Crystal record: Sr6AsPSb2 (Pmm2)

This crystal was built from Sr3AsSb (Pmmn; itself a constructed crystal) by replacing 50% of the As by P in an ordered pattern.

How was it computed?
Structure relaxed by r2SCAN in the program VASP. Relaxed separately: the hybrid HSE06 (VASP) and PBEsol (VASP).

Computing times, on virtual CPUs of a shared Intel Xeon server
Method | k-points | One run
r2SCAN (VASP) | 5×3×3 | not given
PBEsol (VASP) | 5×3×3 | not given
r2SCAN+D3(BJ) (GPAW) | 5×3×3 | 4.8 min on 6 CPUs
HLE17 (VASP) | 5×3×3 | not given
DD-RSH-CAM (VASP) | 3×2×2 | not given
HSE06 (VASP) | 3×2×2 | not given
One run is the wall time to compute the 10-atom cell from scratch, at fixed geometry with those k-points, plus any analysis of its bands, orbitals and charges, which differs between methods. One run of DD-RSH-CAM (VASP) leaves out the run for its permittivity. Semilocal runs correct the energies, forces and stresses of HSE06 (VASP) for a coarse k-mesh, and a single run's time leaves them out.

Spin-orbit coupling is left out of the properties listed below, though the crystal holds Sb. The formation energy's elemental references include orthorhombic P. The HSE06 k-mesh is coarse, which can put its gap about 0.05 eV off.

What does the calculation predict?
Band gap (eV): r2SCAN gives 1.17, HSE06 gives 1.41, PBEsol gives 0.77
Formation energy (eV/atom): r2SCAN gives −1.281, HSE06 gives −1.192, PBEsol gives −1.069
Volume per atom (Å³): r2SCAN gives 35.13, HSE06 gives 35.01, PBEsol gives 33.89
Harmonic-mean electron mass (m_e): r2SCAN gives 0.499, HSE06 gives 0.478, PBEsol gives 0.420

In r2SCAN the gap is indirect; the conduction edge is mainly Sr d.

What is known of its stability?
At 0 K, r2SCAN finds a vibration that is very soft or unstable.

Where are the atoms?
The crystal is orthorhombic (Pmm2). Its primitive cell in JSON:
{"lattice_angstrom": [[4.7548, 0.0, 0.0], [0.0, 7.6055, 0.0], [0.0, 0.0, 9.7153]], "species": ["P", "As", "Sr", "Sr", "Sr", "Sr", "Sr", "Sr", "Sb", "Sb"], "fractional": [[0.0, 0.0, 0.3927], [0.5, 0.5, 0.6064], [0.0, 0.0, 0.0724], [0.5, 0.5, 0.9308], [0.0, 0.7662, 0.6579], [0.5, 0.7392, 0.3396], [0.0, 0.2338, 0.6579], [0.5, 0.2608, 0.3396], [0.0, 0.5, 0.1532], [0.5, 0.0, 0.8496]]}